Relaxed surfaces of La9Al5S21 (P63)

Miller indices refer to the conventional cell with roughly a = 10.1 Å, c = 18.4 Å. A slab's termination, or an adsorbate's site, needn't be the most stable one. Unless it was free, the lattice is the bulk crystal's, which may come from another functional.

A (0001) slab (10 Al, 18 La and 42 S atoms), relaxed in r2SCAN with the first 41 atoms held:
70
Lattice="10.2052 0 0 -5.1026 8.838 0 0 0 34.7206" pbc="T T F"
S -0.271 1.921 13.134
S 3.574 7.642 13.134
S -3.303 8.112 13.134
La 7.077 1.232 13.379
La 2.631 2.093 13.379
La 5.599 5.513 13.379
Al 0 5.892 13.961
S 5.103 2.946 14.721
S 1.622 4.609 14.833
S -1.922 5.129 14.833
S 0.3 7.938 14.833
Al 0 0 14.886
S 8.316 0.795 16.04
S 1.633 1.239 16.04
S 5.359 6.804 16.04
La -0.461 3.278 16.529
La 2.495 6.8 16.529
La -2.034 7.598 16.529
Al 5.103 2.946 16.932
S 4.771 0.907 17.837
S 7.034 3.678 17.837
S 3.503 4.253 17.837
S 0 5.892 17.788
S -0.32 2.057 19.424
S 3.481 7.532 19.424
S -3.161 8.086 19.424
La 7.099 1.226 19.532
La 2.615 2.077 19.532
La 5.594 5.535 19.532
Al 0 5.892 19.994
Al 0 0 20.623
S 5.103 2.946 20.846
S 1.612 4.577 20.856
S -1.945 5.153 20.856
S 0.333 7.946 20.856
S 8.406 0.726 22.246
S 1.528 1.196 22.246
S 5.374 6.917 22.246
La -0.497 3.325 22.491
La 2.471 6.745 22.491
La -1.975 7.606 22.491
Al 0 5.892 8.168
S 1.643 4.568 8.594
S -1.968 5.131 8.594
S 0.325 7.977 8.594
La -0.465 3.255 10.323
La 2.516 6.808 10.323
La -2.052 7.613 10.323
S 8.279 0.746 10.405
S 1.609 1.295 10.405
S 5.419 6.797 10.405
Al 5.103 2.946 11.066
Al 0 0 11.495
S 4.798 0.88 11.65
S 7.044 3.715 11.65
S 3.466 4.243 11.65
S 0 5.892 11.722
Al 5.103 2.946 23.019
S 0 5.892 23.785
S 4.915 0.849 23.872
S 7.012 3.832 23.872
S 3.381 4.157 23.872
Al 0 0 23.985
S -0.158 2.032 25.201
S 3.422 7.685 25.201
S -3.264 7.959 25.201
La 7.2 1.479 25.397
La 2.783 1.863 25.397
La 5.324 5.496 25.397
S 5.103 2.946 26.789

A (10-10) slab (20 Al, 36 La and 84 S atoms), relaxed in r2SCAN:
140
Lattice="10.2052 0 0 0 18.2249 0 0 0 33.3159" pbc="T T F"
S 2.066 8.426 8.285
Al 0.127 7.538 8.413
Al 0.115 13.655 8.483
S 2.002 14.691 8.555
S 2.261 2.86 8.724
S 5.458 4.426 8.728
S 5.355 10.68 8.721
S 5.429 16.971 8.683
S 8.47 8.499 8.794
S 8.51 14.728 8.792
La 3.08 5.725 9.125
S 0.166 11.578 9.183
La 3.034 0.274 9.267
S 8.398 3.034 9.386
La 3.084 12.164 9.407
S 0.288 5.864 9.847
La 7.611 0.433 9.943
La 7.486 12.233 9.914
La 7.581 5.845 9.956
S 0.261 18.167 9.96
S 5.074 7.391 10.648
Al 5.099 9.599 10.698
S 5.122 13.672 10.727
Al 5.159 15.949 10.652
Al 5.065 3.625 10.802
S 5.068 1.437 10.927
La 0.484 2.94 10.937
La 0.43 15.627 11.131
La 0.435 9.042 11.161
S 3.128 4.471 11.64
S 3.14 10.414 11.581
S 3.208 16.685 11.552
S 6.675 10.529 12.041
S 6.781 16.693 12.014
S 6.637 4.48 12.197
S 8.676 13.62 12.225
S 8.527 7.532 12.458
S 8.545 1.431 12.573
S 1.94 13.605 12.699
S 1.876 7.505 13.011
S 1.948 1.444 13.087
La 4.615 6.158 13.327
La 4.674 0.143 13.448
La 4.614 12.27 13.35
S 10.201 10.514 13.605
Al 0.05 12.735 13.553
S 10.174 4.422 13.675
Al 0.006 0.589 13.807
Al 10.138 6.626 13.759
S 10.204 16.592 13.787
La 7.725 15.187 14.491
La 7.722 3.163 14.638
S 4.84 8.805 14.597
La 7.721 9.29 14.646
S 4.844 14.928 14.634
S 4.785 3.007 14.709
S 6.754 12.167 15.294
La 2.016 15.189 15.345
La 1.98 3.214 15.416
La 2.001 9.252 15.407
S 6.764 17.842 15.449
S 6.588 5.857 15.536
S 9.904 13.564 15.626
S 9.866 7.543 15.781
S 3.139 12.164 15.815
S 9.911 1.479 15.86
S 3.246 17.834 15.89
S 3.304 5.88 15.974
Al 5.072 7.617 16.604
Al 5.114 13.355 16.605
Al 5.092 4.242 16.711
Al 5.133 16.73 16.712
S 6.902 14.992 17.342
S 6.959 8.722 17.425
S 7.066 3.051 17.501
S 0.294 10.592 17.456
S 0.339 16.655 17.535
S 0.301 4.451 17.69
S 3.617 14.969 17.78
La 8.204 0.14 17.909
S 3.442 8.73 17.867
La 8.225 12.327 17.9
S 3.451 3.055 18.022
La 8.189 6.076 17.971
S 5.42 12.119 18.607
La 2.484 0.178 18.67
S 5.361 5.816 18.682
La 2.483 12.276 18.678
S 5.365 17.917 18.719
La 2.481 6.074 18.825
S 0.001 7.48 19.529
Al 10.199 9.701 19.509
S 0.031 13.534 19.641
Al 0.068 15.738 19.557
S 0.004 1.401 19.711
Al 10.155 3.622 19.763
La 5.531 9.255 19.868
La 5.591 3.157 19.966
La 5.59 15.271 19.989
S 8.258 10.557 20.229
S 8.33 16.617 20.305
S 8.265 4.493 20.617
S 1.66 10.544 20.743
S 1.678 16.645 20.858
S 1.529 4.507 21.091
S 3.568 13.592 21.119
S 3.53 1.416 21.275
S 3.424 7.581 21.302
S 7.065 1.302 21.735
S 7.078 13.584 21.676
S 6.997 7.572 21.764
La 9.775 6.515 22.185
La 9.77 18.154 22.155
S 5.137 10.549 22.389
La 9.721 12.052 22.379
Al 5.141 12.738 22.514
Al 5.106 0.486 22.618
S 5.083 4.559 22.589
Al 5.046 6.837 22.664
S 5.132 16.503 22.668
La 2.719 3.121 23.401
S 9.944 9.054 23.356
La 2.594 9.546 23.373
La 2.624 14.957 23.36
S 9.917 14.976 23.469
La 7.121 3.051 23.909
S 1.807 12.147 23.93
La 7.171 9.386 24.049
S 10.039 2.465 24.133
La 7.125 14.837 24.191
S 1.696 5.616 24.524
S 1.735 17.611 24.521
S 4.851 1.567 24.595
S 4.776 7.859 24.633
S 7.944 11.973 24.592
S 4.747 13.539 24.588
Al 10.09 4.543 24.833
S 8.203 5.578 24.761
Al 10.079 16.65 24.903
S 8.139 17.538 25.031

A (11-20) slab (20 Al, 36 La and 84 S atoms), relaxed in r2SCAN:
140
Lattice="17.6759 0 0 0 18.2249 0 0 0 26.0051" pbc="T T F"
S 14.097 4.589 8.332
La 6.849 12.12 8.339
La 7.139 0.783 8.395
La 6.451 6.314 8.365
S 9.623 17.729 8.425
S 14.197 10.585 8.463
S 14.138 16.595 8.477
S 4.036 7.549 8.735
S 7.292 9.086 8.653
S 9.583 12.032 8.66
S 4.376 13.429 8.65
S 7.313 3.536 8.791
La 16.393 6.25 8.806
La 16.409 0.078 8.89
S 4.475 1.359 8.855
S 9.276 6.246 8.938
La 16.395 12.341 8.953
S 7.674 14.839 8.964
S 0.935 1.289 9.93
S 10.867 3.071 9.888
S 0.946 13.534 9.878
La 11.961 18.026 9.948
La 12 5.941 9.972
Al 8.97 8.329 10.006
La 12.005 11.972 9.978
S 11.141 8.897 10.057
S 0.672 7.518 10.195
Al 3.003 12.62 10.224
S 10.874 14.894 10.188
Al 3.034 0.449 10.335
Al 14.615 3.603 10.287
S 2.785 4.443 10.349
Al 8.897 16.458 10.259
S 14.513 1.372 10.406
Al 8.954 4.267 10.367
Al 2.778 6.657 10.371
S 2.949 10.435 10.447
S 14.575 7.453 10.458
Al 14.69 9.68 10.466
Al 8.931 13.373 10.498
Al 14.65 15.733 10.499
S 2.98 16.491 10.496
S 16.708 4.333 10.649
S 14.559 13.511 10.604
S 6.926 17.725 10.739
S 16.72 10.537 10.941
La 5.491 15.12 10.885
S 16.713 16.556 10.897
La 5.304 3.337 11.038
S 6.341 6.099 11.003
S 6.806 12.063 10.986
La 5.418 9.094 11.066
S 13.394 4.436 11.96
S 10.07 17.798 12.014
S 10.093 5.661 12.105
S 8.202 8.734 12.133
S 13.415 10.519 12.095
S 13.388 16.623 12.094
S 8.044 3.063 12.221
S 10.212 12.081 12.184
S 3.644 13.485 12.232
S 3.61 1.41 12.311
La 1.189 3.056 12.287
S 8.162 14.823 12.271
S 3.462 7.477 12.372
La 1.253 15.118 12.391
La 1.272 9.3 12.476
La 10.936 3.009 12.791
La 10.946 9.196 12.919
La 15.594 6.022 12.964
La 10.92 15.134 13.041
La 15.568 0.083 13.086
La 15.578 12.122 13.214
La 7.566 0.187 13.529
La 7.585 6.006 13.614
S 5.376 16.589 13.633
S 0.676 5.71 13.734
S 5.228 10.522 13.694
La 7.649 12.169 13.718
S 16.302 2.968 13.821
S 5.194 4.372 13.773
S 0.794 12.175 13.784
S 13.098 1.407 13.911
S 13.126 7.511 13.911
S 16.421 14.774 13.9
S 0.636 17.847 13.872
S 16.444 8.686 13.991
S 13.12 13.548 14.045
La 3.42 18.207 14.939
S 2.032 2.95 15.019
La 3.534 12.449 14.967
S 2.497 15.211 15.002
S 9.793 1.425 15.064
La 3.347 6.008 15.121
S 9.801 7.443 15.108
S 1.912 8.613 15.266
S 11.955 4.399 15.401
S 9.806 13.446 15.357
Al 11.824 0.568 15.539
Al 17.583 4.26 15.507
Al 11.863 6.62 15.506
S 5.858 7.379 15.51
S 11.939 16.565 15.547
S 5.888 1.322 15.558
S 12.001 10.484 15.599
Al 17.56 13.38 15.638
Al 6.06 15.769 15.634
Al 17.616 7.346 15.746
Al 5.804 9.561 15.67
Al 11.899 12.715 15.718
S 6.053 13.555 15.657
Al 5.835 3.507 15.781
S 15.64 5.782 15.817
S 8.166 16.631 15.81
S 15.373 18.01 15.948
La 14.509 2.86 16.027
La 14.514 15.053 16.033
Al 17.544 17.441 16
S 7.892 4.422 16.127
La 14.553 8.914 16.057
S 7.903 10.402 16.075
S 15.646 12.183 16.117
S 1.164 5.727 17.042
La 10.119 3.229 17.052
La 10.105 9.19 17.116
S 17.238 15.358 17.067
S 4.363 10.472 17.15
S 1.525 12.649 17.214
La 10.12 15.363 17.199
S 16.931 2.92 17.345
S 4.802 16.662 17.27
S 4.462 4.316 17.355
S 1.546 18.198 17.352
S 12.317 1.472 17.542
S 12.376 7.482 17.528
S 16.89 8.616 17.58
La 1.699 9.896 17.61
La 2.387 15.427 17.641
La 1.988 3.007 17.666
S 12.416 13.702 17.673

A (10-12) slab (20 Al, 36 La and 84 S atoms), relaxed in r2SCAN with the first 62 atoms held:
140
Lattice="10.2052 0 0 0 25.3887 0 0 0 29.6447" pbc="T T F"
S 8.677 9.902 12.12
La 7.711 1.897 12.163
La 8.231 22.747 12.317
S 0 3.433 12.387
S 5.103 7.679 12.402
S 1.633 13.684 12.396
Al 0 11.993 12.482
Al 5.103 24.687 12.482
S 5.374 22.091 12.641
La 2.034 1.341 12.736
S 8.316 13.375 12.715
S 8.26 19.866 12.939
La 2.471 22.148 12.934
S 5.402 11.328 13.091
La 4.611 4.933 13.345
S 1.612 19.465 13.352
S 8.593 6.55 13.579
La 0.497 8.596 13.819
Al 0 5.016 13.923
S 4.771 14.742 13.885
S 6.992 24.962 13.856
S 1.945 6.149 13.993
Al 5.103 9.277 13.952
S 9.885 16.682 14.164
La 2.615 16.774 14.225
S 3.47 24.653 14.174
La 3.069 12.309 14.516
S 5.103 18.322 14.516
S 0 22.518 14.482
S 6.724 3.465 14.704
S 0.256 11.405 14.745
La 7.099 16.181 14.836
S 3.161 3.079 15.101
S 3.181 9.372 15.108
La 7.597 11.753 15.089
S 0.332 0.785 15.187
La 9.708 19.767 15.389
S 6.725 9.011 15.481
S 3.48 21.44 15.754
S 9.873 4.205 15.998
La 5.563 23.585 15.978
Al 0 24.105 16.021
Al 5.103 19.921 16.067
S 7.025 21.079 16.126
S 4.831 5.919 16.227
S 1.941 14.727 16.18
La 7.734 6.215 16.274
Al 5.103 3.416 16.476
Al 0 16.111 16.476
La 8.209 1.78 16.596
S 0 7.772 16.596
S 5.103 12.025 16.617
S 8.584 14.341 16.578
S 1.528 18.108 16.747
La 1.975 5.616 16.892
S 5.423 1.124 17.117
S 8.406 17.781 17.085
La 2.488 1.187 17.207
S 8.273 24.244 17.176
S 5.435 15.657 17.279
La 4.642 9.301 17.617
S 1.6 23.844 17.589
S 4.689 23.384 7.9
S 5.045 3.185 8
S 10.105 24.254 8.076
La 7.457 23.248 8.206
S 1.53 9.831 8.564
S 7.914 9.575 8.78
S 5.365 6.817 8.852
La 2.064 22.509 8.897
La 4.523 0.885 9.157
S 8.6 2.114 9.374
Al 5.093 4.744 9.584
Al 9.833 10.181 9.585
Al 10.117 0.532 9.664
S 1.86 1.661 9.69
S 4.708 10.245 9.697
La 0.491 4.27 9.79
S 7.016 21.164 9.772
La 2.707 12.062 10.031
S 9.872 12.463 9.972
S 5.037 13.869 10.109
La 3.094 8.014 10.191
S 3.599 20.634 10.175
S 0.168 6.897 10.33
S 10.149 17.889 10.264
Al 5.075 22.377 10.256
S 6.635 24.53 10.492
La 6.887 11.681 10.584
La 7.512 7.468 10.719
S 3.142 4.838 10.817
S 0.301 21.634 10.902
S 3.267 24.06 10.872
S 6.695 4.532 11.22
La 9.732 15.409 11.435
S 3.573 17.065 11.485
Al 5.051 15.385 11.723
La 5.618 19.02 11.73
Al 10.196 19.473 11.732
S 7.027 16.556 11.846
S 9.94 25.172 11.79
S 4.814 1.567 11.92
S 1.917 10.357 12.074
La 0.624 12.725 17.931
S 8.786 10.822 18.065
S 4.779 18.992 18.115
S 6.915 3.999 18.157
Al 5.047 13.56 18.309
S 3.588 3.668 18.42
Al 0.093 9.2 18.443
S 2.046 10.368 18.427
La 2.556 20.777 18.378
La 3.004 16.428 18.54
S 9.921 20.835 18.486
S 6.644 7.468 18.714
Al 5.019 5.78 18.773
La 7.228 20.144 18.825
S 0.018 1.486 18.902
S 3.208 7.206 18.91
S 5.135 22.474 18.899
S 0.22 15.921 18.981
La 7.6 15.721 19.07
S 0.14 4.968 19.211
S 3.06 13.761 19.349
Al 10.174 18.269 19.395
La 9.665 24.264 19.497
Al 5.252 24.456 19.822
S 6.599 13.39 19.87
S 3.554 0.354 20.127
La 5.603 2.523 20.246
S 1.97 18.708 20.256
Al 10.18 3.142 20.538
La 8.072 6.011 20.547
S 10.142 8.031 20.518
S 8.274 18.266 20.599
S 7.162 25.204 20.565
S 5.141 5.266 21.045
La 2.041 5.95 21.052
S 8.157 3.308 21.492
S 1.661 3.371 21.921

A (10-11) slab (20 Al, 36 La and 84 S atoms), relaxed in r2SCAN with the first 75 atoms held:
140
Lattice="10.2052 0 0 5.1026 20.2548 0 0 0 33.202" pbc="T T F"
S 1.6 3.776 12.129
S 10.205 7.054 12.266
La 8.171 12.114 12.823
S 6.631 18.32 13.127
Al 10.205 9.058 13.238
La 5.599 8.369 13.325
S 5.359 11.327 13.324
La 12.7 11.765 13.542
Al 5.103 16.338 13.494
S 13.508 18.115 13.549
S 9.949 1.046 13.641
S 5.103 3.017 13.583
S 7.044 14.931 13.647
S 3.49 6.351 13.738
La 2.608 1.488 13.85
La 9.714 4.742 14.022
S 13.686 14.689 14.146
S 9.905 19.721 14.134
S 7.047 6.1 14.256
S 8.283 9.51 14.306
S 10.538 16.159 14.399
Al 5.103 5.002 14.545
La 7.136 1.14 14.569
S 11.827 9.284 14.773
S 10.205 12.502 14.908
Al 5.103 19.376 14.967
La 8.231 17.481 15.418
S 1.621 3.773 15.772
Al 10.205 14.487 15.87
S 5.374 16.96 15.931
La 5.594 13.915 15.99
S 5.103 8.457 16.22
La 12.677 17.106 16.192
S 6.992 20.067 16.186
S 8.264 3.531 16.271
S 9.934 6.581 16.45
La 2.631 6.877 16.402
S 3.503 11.83 16.404
S 13.675 19.873 16.585
La 9.744 10.228 16.711
S 4.77 4.882 16.769
S 7.034 11.58 16.921
S 8.26 14.94 16.911
S 5.434 1.38 17.071
La 7.077 6.501 17.177
Al 5.103 10.446 17.185
S 11.817 14.689 17.43
Al 10.205 4.282 17.47
S 10.205 17.941 17.546
La 3.106 2.766 18.097
S 11.838 8.899 18.332
Al 10.205 19.931 18.511
La 5.563 19.424 18.633
S 8.316 8.705 18.732
S 10.525 2.306 18.798
S 1.8 5.426 18.831
La 7.591 2.394 18.863
Al 10.205 7.32 18.943
S 5.103 13.968 18.893
S 9.885 12.3 19.072
La 12.82 12.406 19.101
S 13.686 17.317 19.091
S 8.677 5.221 19.254
La 9.708 15.614 19.27
S 4.771 10.37 19.415
S 3.171 0.171 19.564
S 7.025 17.09 19.559
S 5.402 6.88 19.73
La 7.099 12.035 19.867
Al 5.103 15.972 19.865
S 11.805 20.175 20.081
S 5.103 3.198 20.218
La 3.069 8.257 20.776
S 11.733 14.464 21.079
Al 5.103 5.201 21.19
S 6.953 7.746 7.659
S 10.119 12.127 8.141
S 3.221 7.892 8.486
S 4.69 11.174 8.506
S 8.187 15.302 8.503
La 7.872 10.399 8.574
S 12.159 15.171 8.86
S 10.02 8.648 9.006
La 4.618 13.976 9.05
S 10.669 5.006 9.101
Al 5.314 7.743 9.118
Al 10.078 14.173 9.053
La 12.149 10.42 9.345
S 10.198 1.289 9.669
La 8.451 6.557 9.866
S 5.341 5.78 10.413
S 6.782 12.63 10.449
Al 10.267 3.315 10.519
La 2.372 6.447 10.745
S 6.574 9.068 10.735
La 5.65 2.947 10.862
S 10.256 17.734 10.939
Al 4.995 11.129 10.955
S 13.357 12.79 11.009
S 4.861 16.322 11.031
La 7.914 16.098 11.079
S 3.597 0.954 11.151
La 14.762 19.54 11.331
S 9.904 14.107 11.397
S 7.053 0.586 11.648
S 8.293 3.939 11.577
S 3.367 9.39 11.67
La 12.187 15.739 11.71
S 10.424 10.76 11.812
Al 10.193 19.713 11.89
La 10.742 4.617 21.277
S 10.383 7.526 21.412
Al 10.14 12.662 21.387
S 8.237 14.3 21.38
La 7.36 7.86 21.467
S 12.13 11.186 21.626
La 4.571 1.019 21.738
La 12.819 17.65 21.737
S 5.145 19.291 21.774
S 8.658 2.494 21.871
Al 10.369 1.219 21.972
S 9.954 17.53 21.956
S 3.091 5.633 22.102
S 4.767 15.789 22.125
S 8.628 10.93 22.177
S 5.317 12.362 22.43
La 7.185 17.16 22.366
S 2.069 2.126 22.507
S 6.863 5.424 22.545
S 4.965 8.769 22.884
La 13.196 13.621 23.346
Al 10.204 15.799 23.637
La 10.872 10.373 23.81
S 10.394 13.238 23.919
Al 5.047 10.67 24.003
La 7.538 13.089 23.98
S 12.253 16.273 24.284
S 8.247 15.927 24.694
S 3.032 11.24 24.995
S 6.704 10.996 25.458
